Relaxed structures from a DFT study of gaseous ZnF(NH2); name: amidofluorozinc

They can include metastable forms and fragments. An ion may have rearranged or come apart. Learned potentials proposed many of the starting structures.

The neutral form of ZnF(NH2) (1 F, 2 H, 1 N and 1 Zn atoms, singlet), relaxed in ωB97X-D3(BJ):
5
pbc="F F F"
Zn -0.258 0.168 -0.872
F -0.829 0.58 -2.475
N 0.41 -0.328 0.732
H -0.224 -0.803 1.359
H 0.901 0.382 1.256

The cation of ZnF(NH2) (1 F, 2 H, 1 N and 1 Zn atoms, charge +1, doublet), relaxed in ωB97X-D3(BJ):
5
pbc="F F F"
Zn 0.005 0.901 -0.529
F 0.013 2.381 -1.385
N -0.003 -0.759 0.44
H 0.462 -0.911 1.34
H -0.478 -1.613 0.133

The anion of ZnF(NH2) (1 F, 2 H, 1 N and 1 Zn atoms, charge -1, doublet), relaxed in ωB97X-D3(BJ):
5
pbc="F F F"
Zn -0.722 0.735 -0.599
F -0.639 0.097 -2.375
N 0.495 0.026 0.728
H 0.718 -0.953 0.568
H 0.147 0.096 1.679
